Relaxed structures: R-3m RbHoO2(10-14) on Pnma LaLuO3(111)

3 cells of RbHoO2(10-14) on 1 of LaLuO3(111), with [12-3-1] along [10-1]; the film is strained by −0.5% and −1.5% in the plane and +0.9% along its normal. The learned potential PET-MAD placed the film on the substrate, for up to three pairs of terminations. DFT then relaxed up to 6 Å on each side of the interface, with the rest of the substrate held and the rest of the film rigid, and the same atoms of each slab alone.

The interface (24 Ho, 20 La, 20 Lu, 108 O and 24 Rb atoms), relaxed in r2SCAN+rVV10:
196
Lattice="8.2981 0 0 4.023 9.2741 0 0 0 51.84" pbc="T T F"
La 10.28 6.713 6.742
O 9.809 4.368 6.919
O 3.293 1.535 7.123
O 8.482 7.993 7.174
O 5.776 3.129 7.39
Lu 3.611 3.63 7.35
Lu 7.811 3.743 7.542
O 11.488 8.651 7.489
La 5.489 0.755 7.904
O 3.959 5.691 7.943
La 1.821 0.749 8.532
O 8.501 2.415 8.961
O 7.505 5.193 8.952
O 9.903 6.753 9.033
Lu 7.853 7.343 9.199
Lu 3.648 7.476 9.273
O 3.366 3.24 9.429
O 3.99 0.241 9.61
O 5.747 7.716 9.7
La 5.42 4.726 10.021
La 9.876 4.677 10.06
O 11.288 9.118 10.5
O 3.424 5.972 10.881
Lu 7.871 1.835 11.038
O 5.838 2.602 11.014
Lu 3.807 1.824 11.094
O 1.706 1.2 11.223
O 8.208 7.01 11.35
O 8.598 3.811 11.814
La 6.045 8.281 12.146
La 10.083 8.23 12.248
O 5.838 5.304 12.319
O 3.504 3.405 12.624
O 4.278 0.472 12.71
Lu 3.771 5.564 12.944
Lu 7.92 5.564 12.944
O 7.539 1.381 13.179
O 4.037 7.722 13.265
La 5.756 2.897 13.641
O 10.001 5.823 13.57
La 1.496 2.846 13.743
O 7.249 7.29 14.129
O 1.815 0.655 14.631
O 7.539 4.176 14.576
Lu 3.897 -0.001 14.799
Lu 8.046 -0.001 14.799
O 4.278 5.097 15.022
O 10.001 8.617 14.967
O 4.567 1.982 15.47
La 10.32 6.427 15.855
O 1.815 3.45 16.028
La 6.06 6.376 15.958
O 7.779 1.55 16.334
O 4.278 7.891 16.419
Lu 3.897 3.709 16.654
Lu 8.046 3.709 16.654
O 7.539 8.801 16.888
O 8.312 5.867 16.974
O 5.978 3.968 17.28
La 1.733 1.042 17.35
La 5.772 0.991 17.452
O 3.226 5.436 17.838
O 3.516 2.321 18.286
O 10.114 8.075 18.34
Lu 3.897 7.419 18.509
Lu 8.046 7.419 18.509
O 8.553 3.242 18.732
O 5.978 6.763 18.677
O 0.544 0.128 19.179
La 2.014 4.511 19.629
La 6.3 4.606 19.602
O 6.089 1.517 19.819
O 7.758 8.993 20.01
O 8.517 6.019 20.121
Lu 4.015 1.863 20.388
Lu 8.185 1.867 20.378
O 3.472 6.957 20.554
O 4.275 4.006 20.674
O 1.955 2.092 21.003
La 10.057 8.485 21.029
La 5.798 8.416 21.144
O 7.487 3.576 21.546
O 6.048 6.181 21.904
O 7.977 0.416 21.967
O 10.217 4.808 22.195
Lu 3.893 5.589 22.151
Lu 8.231 5.561 22.253
O 4.292 1.435 22.58
O 8.617 7.62 22.661
La 2.385 2.767 23.255
La 6.373 2.836 23.453
O 3.775 7.234 23.594
O 4.489 4.279 23.82
Lu 8.224 0.087 24.041
O 6.103 8.868 23.968
Lu 8.29 9.058 24.063
O 7.486 4.953 24.251
O 6.205 0.564 24.394
O 8.715 2.162 24.357
La 5.808 6.488 24.375
O 8.142 7.689 25.879
Rb 10.918 6.986 26.037
O 2.955 1.457 26.257
Ho 9.172 2.395 26.533
Rb 4.284 3.928 26.517
O 9.821 4.496 26.539
Ho 7.877 5.365 26.529
O 0.234 0.156 26.718
Ho 6.339 8.701 26.716
O 5.685 6.435 26.802
Rb 5.764 0.93 26.86
O 7.116 3.323 26.915
O 7.718 5.494 28.833
O 9.131 2.307 28.876
O 6.312 8.572 28.883
Rb 2.246 4.847 29.136
Ho 5.633 6.362 29.109
Rb 9.143 7.894 29.133
Ho 0.176 0.192 29.16
Rb 3.623 1.817 29.181
Ho 7.117 3.319 29.158
O 5.037 4.227 29.43
O 3.591 7.312 29.432
O 6.454 1.128 29.466
O 0.186 0.18 31.445
O 7.059 3.271 31.445
O 5.635 6.363 31.445
Ho 6.402 1.118 31.714
Rb 1.539 2.666 31.715
Ho 4.977 4.21 31.714
Rb 8.412 5.757 31.715
Ho 3.552 7.301 31.714
Rb 6.987 8.849 31.715
O 4.317 2.058 31.983
O 2.892 5.149 31.983
O 9.765 8.24 31.983
O 6.359 1.09 34.009
O 4.934 4.182 34.009
O 3.509 7.273 34.009
Rb 0.839 0.485 34.279
Ho 4.277 2.029 34.279
Rb 7.712 3.576 34.279
Ho 2.852 5.12 34.279
Rb 6.287 6.668 34.279
Ho 9.725 8.211 34.279
O 2.191 2.968 34.547
O 9.065 6.059 34.547
O 7.639 9.15 34.547
O 4.234 2 36.573
O 2.809 5.092 36.573
O 9.682 8.183 36.573
Rb 7.011 1.395 36.843
Ho 2.152 2.939 36.843
Rb 5.586 4.487 36.843
Ho 9.025 6.03 36.843
Rb 4.161 7.578 36.843
Ho 7.6 9.121 36.843
O 1.491 0.787 37.111
O 8.364 3.878 37.111
O 6.939 6.969 37.111
O 2.108 2.911 39.137
O 8.982 6.002 39.137
O 7.556 9.093 39.137
Ho 1.451 0.758 39.407
Rb 4.886 2.305 39.407
Ho 8.324 3.849 39.407
Rb 3.461 5.397 39.407
Ho 6.899 6.94 39.407
Rb 10.334 8.488 39.407
O 7.664 1.697 39.675
O 6.239 4.788 39.675
O 4.814 7.88 39.675
O 1.407 0.749 41.712
O 8.28 3.84 41.712
O 6.855 6.931 41.712
Rb 4.137 0.1 42.027
Ho 7.671 1.688 42.017
Rb 2.712 3.191 42.027
Ho 6.246 4.779 42.017
Rb 9.585 6.282 42.027
Ho 4.821 7.871 42.017
O 5.556 2.592 42.244
O 4.131 5.683 42.244
O 11.005 8.774 42.244
O 7.554 1.633 44.31
O 6.129 4.725 44.31
O 4.704 7.816 44.31
Ho 5.414 2.529 44.426
Ho 3.989 5.62 44.426
Ho 10.862 8.712 44.426
O 4.858 0.396 44.706
O 3.433 3.488 44.706
O 10.306 6.579 44.706
Rb 2.025 0.997 45.026
Rb 8.898 4.088 45.026
Rb 7.473 7.18 45.026

The strained slab of R-3m RbHoO2(10-14) alone (24 Ho, 48 O and 24 Rb atoms), relaxed in r2SCAN+rVV10:
96
Lattice="8.2981 0 0 4.023 9.2741 0 0 0 32" pbc="T T F"
Rb 5.836 0.849 6.673
Rb 4.411 3.94 6.669
Rb 11.284 7.032 6.671
O 2.97 1.445 6.935
O 9.844 4.536 6.935
O 8.418 7.627 6.935
Ho 9.298 2.412 7.213
Ho 7.873 5.503 7.213
Ho 6.448 8.594 7.213
O 0.306 0.222 7.314
O 7.179 3.313 7.314
O 5.754 6.405 7.314
O 9.159 2.35 9.36
O 7.734 5.441 9.36
O 6.309 8.532 9.36
Ho 0.179 0.166 9.589
Rb 3.71 1.752 9.594
Ho 7.052 3.257 9.589
Rb 2.285 4.843 9.594
Ho 5.627 6.349 9.589
Rb 9.158 7.934 9.594
O 6.451 1.11 9.864
O 5.026 4.202 9.864
O 3.601 7.293 9.864
O 0.182 0.157 11.888
O 7.055 3.248 11.888
O 5.63 6.34 11.888
Ho 6.398 1.095 12.158
Rb 1.534 2.643 12.158
Ho 4.973 4.187 12.158
Rb 8.407 5.734 12.158
Ho 3.548 7.278 12.158
Rb 6.982 8.826 12.158
O 4.312 2.035 12.426
O 2.887 5.126 12.426
O 9.76 8.217 12.426
O 6.355 1.067 14.453
O 4.929 4.159 14.453
O 3.505 7.25 14.453
Rb 0.834 0.462 14.722
Ho 4.272 2.006 14.722
Rb 7.707 3.553 14.722
Ho 2.847 5.097 14.722
Rb 6.282 6.645 14.722
Ho 9.72 8.188 14.722
O 2.187 2.945 14.99
O 9.06 6.036 14.99
O 7.635 9.127 14.99
O 4.229 1.977 17.017
O 2.804 5.069 17.017
O 9.677 8.16 17.017
Rb 7.007 1.372 17.286
Ho 2.147 2.916 17.286
Rb 5.582 4.463 17.286
Ho 9.02 6.007 17.286
Rb 4.157 7.555 17.286
Ho 7.595 9.098 17.286
O 1.486 0.764 17.554
O 8.36 3.855 17.554
O 6.934 6.946 17.554
O 2.104 2.888 19.581
O 8.977 5.979 19.581
O 7.552 9.07 19.581
Ho 1.447 0.735 19.85
Ho 8.32 3.826 19.85
Ho 6.895 6.917 19.85
Rb 4.881 2.282 19.85
Rb 3.456 5.374 19.85
Rb 10.329 8.465 19.85
O 7.659 1.674 20.118
O 6.234 4.765 20.118
O 4.809 7.857 20.118
O 1.403 0.726 22.155
O 8.275 3.817 22.155
O 6.851 6.908 22.155
Rb 4.132 0.077 22.471
Ho 7.667 1.665 22.46
Rb 2.707 3.168 22.471
Ho 6.242 4.756 22.46
Rb 9.58 6.259 22.471
Ho 4.817 7.848 22.46
O 5.552 2.569 22.687
O 4.127 5.66 22.687
O 11 8.751 22.687
O 7.549 1.61 24.753
O 6.124 4.702 24.753
O 4.699 7.793 24.753
Ho 5.41 2.506 24.87
Ho 3.985 5.597 24.87
Ho 10.857 8.689 24.87
O 4.853 0.373 25.149
O 3.428 3.465 25.149
O 10.302 6.556 25.149
Rb 2.02 0.974 25.469
Rb 8.893 4.066 25.469
Rb 7.468 7.157 25.469

The interface (24 Ho, 20 La, 20 Lu, 108 O and 24 Rb atoms), relaxed in r2SCAN+rVV10:
196
Lattice="8.2981 0 0 4.023 9.2741 0 0 0 51.84" pbc="T T F"
La 6.027 2.878 6.779
O 5.567 8.642 6.805
O 5.563 0.469 7.139
O 4.372 4.274 7.196
O 11.384 7.119 7.284
Lu 3.422 0.082 7.442
Lu 11.875 9.199 7.366
O 7.281 4.933 7.47
O 7.916 2.063 7.691
La 5.36 6.386 7.81
La 9.485 6.414 8.113
O 3.03 1.613 8.716
O 7.495 7.787 8.802
Lu 3.599 3.661 9.107
Lu 7.883 3.664 9.161
O 9.889 4.423 9.215
O 5.747 3.008 9.375
O 12.124 8.964 9.454
O 4.361 5.667 9.862
La 6.049 0.889 10.274
La 1.732 0.805 10.449
O 9.863 7.125 10.376
O 7.526 5.237 10.715
O 8.29 2.322 10.824
Lu 3.635 7.392 10.982
Lu 7.796 7.393 10.993
O 3.299 3.245 11.282
O 4.061 0.274 11.377
O 5.721 7.758 11.606
La 9.79 4.758 11.726
La 5.5 4.675 11.783
O 11.272 9.145 12.215
O 5.838 2.51 12.717
O 3.264 6.03 12.662
Lu 3.771 1.854 12.885
Lu 7.92 1.854 12.885
O 1.703 1.198 13.053
O 8.301 6.951 13.108
O 8.591 3.837 13.556
La 6.045 8.281 13.941
La 10.083 8.23 14.044
O 5.838 5.304 14.114
O 3.504 3.405 14.42
O 4.278 0.472 14.505
Lu 3.771 5.564 14.74
Lu 7.92 5.564 14.74
O 7.539 1.381 14.975
O 4.037 7.722 15.06
La 5.756 2.897 15.436
O 10.001 5.823 15.366
La 1.496 2.846 15.538
O 7.249 7.29 15.924
O 1.815 0.655 16.426
O 7.539 4.176 16.372
Lu 3.897 -0.001 16.595
Lu 8.046 -0.001 16.595
O 4.278 5.097 16.818
O 10.001 8.617 16.763
O 4.567 1.982 17.265
La 10.32 6.427 17.651
O 1.815 3.45 17.824
La 6.06 6.376 17.753
O 7.779 1.55 18.129
O 4.278 7.891 18.215
Lu 3.897 3.709 18.449
Lu 8.046 3.709 18.449
O 7.539 8.801 18.684
O 8.312 5.867 18.769
La 1.733 1.042 19.146
O 5.978 3.968 19.075
La 5.717 0.999 19.26
O 3.231 5.436 19.618
O 3.654 2.249 20.024
O 10.121 8.048 20.195
Lu 3.913 7.387 20.334
Lu 8.044 7.422 20.299
O 8.355 3.343 20.505
O 5.985 6.769 20.54
O 0.529 0.082 20.926
La 6.323 4.576 21.411
La 10.236 4.596 21.422
O 6.016 1.508 21.664
O 7.783 9.005 21.758
Lu 8.083 1.807 21.967
O 8.486 6.099 21.998
Lu 3.931 1.868 22.203
O 1.879 2.355 22.178
O 4.276 3.995 22.515
O 3.47 6.849 22.484
La 10.092 8.456 22.836
La 5.966 8.383 23.01
O 7.742 3.591 23.337
O 8.382 0.514 23.725
O 6.02 6.135 23.919
Lu 4.002 5.341 24.063
Lu 8.175 5.674 24.111
O 10.187 4.823 24.221
O 3.272 1.247 24.255
O 8.67 7.7 24.38
La 1.367 2.499 24.457
Rb 6.736 3.16 25.917
O 4.138 3.99 25.91
O 11.21 6.872 26.297
Rb 0.166 0.031 26.47
O 5.729 0.721 26.509
Ho 3.754 1.557 26.482
O 8.405 5.625 26.52
Ho 9.153 7.892 26.521
Ho 2.221 4.852 26.651
Rb 5.753 6.43 26.662
O 1.607 2.592 26.809
O 7.072 8.798 26.892
O 3.602 1.672 28.812
O 2.148 4.739 28.846
O 9.047 7.741 28.831
Rb 5.015 4.087 29.021
Rb 6.427 1.031 29.109
Ho 1.52 2.535 29.083
Ho 8.369 5.634 29.125
Rb 3.549 7.226 29.127
Ho 7.022 8.77 29.107
O 0.913 0.39 29.375
O 7.758 3.486 29.378
O 6.348 6.574 29.382
O 1.504 2.531 31.384
O 8.377 5.622 31.384
O 6.952 8.713 31.384
Ho 0.846 0.378 31.654
Rb 4.281 1.925 31.654
Ho 7.719 3.469 31.654
Rb 2.856 5.017 31.654
Ho 6.294 6.561 31.654
Rb 9.729 8.108 31.654
O 7.059 1.317 31.922
O 5.634 4.408 31.922
O 4.209 7.5 31.922
O 0.803 0.35 33.949
O 7.676 3.441 33.949
O 6.251 6.532 33.949
Ho 7.019 1.288 34.218
Rb 2.156 2.836 34.218
Ho 5.594 4.379 34.218
Rb 9.029 5.927 34.218
Ho 4.169 7.471 34.218
Rb 7.604 9.018 34.218
O 4.934 2.227 34.486
O 3.509 5.319 34.486
O 10.382 8.41 34.486
O 6.976 1.26 36.513
O 5.551 4.351 36.513
O 4.126 7.443 36.513
Rb 1.455 0.654 36.782
Ho 4.894 2.198 36.782
Rb 8.328 3.746 36.782
Ho 3.469 5.29 36.782
Rb 6.903 6.837 36.782
Ho 10.342 8.381 36.782
O 4.233 0.046 37.05
O 2.808 3.137 37.05
O 9.681 6.229 37.05
O 4.851 2.17 39.077
O 3.425 5.261 39.077
O 10.299 8.353 39.077
Ho 4.193 0.017 39.346
Rb 7.628 1.565 39.346
Ho 2.768 3.108 39.346
Rb 6.203 4.656 39.346
Ho 9.641 6.2 39.346
Rb 4.778 7.747 39.346
O 2.108 0.956 39.614
O 8.981 4.048 39.614
O 7.556 7.139 39.614
O 4.149 0.008 41.651
O 2.724 3.099 41.651
O 9.597 6.191 41.651
Ho 2.115 0.948 41.957
Rb 5.454 2.45 41.967
Ho 8.988 4.039 41.957
Rb 4.029 5.542 41.967
Ho 7.563 7.13 41.957
Rb 10.902 8.633 41.967
O 8.299 1.851 42.183
O 6.874 4.942 42.183
O 5.449 8.034 42.183
O 1.998 0.893 44.249
O 8.871 3.984 44.249
O 7.446 7.076 44.249
Ho 8.156 1.788 44.366
Ho 6.731 4.88 44.366
Ho 5.306 7.971 44.366
O 6.175 2.747 44.645
O 4.75 5.838 44.645
O 11.623 8.93 44.645
Rb 4.767 0.257 44.965
Rb 3.342 3.348 44.965
Rb 10.215 6.439 44.965
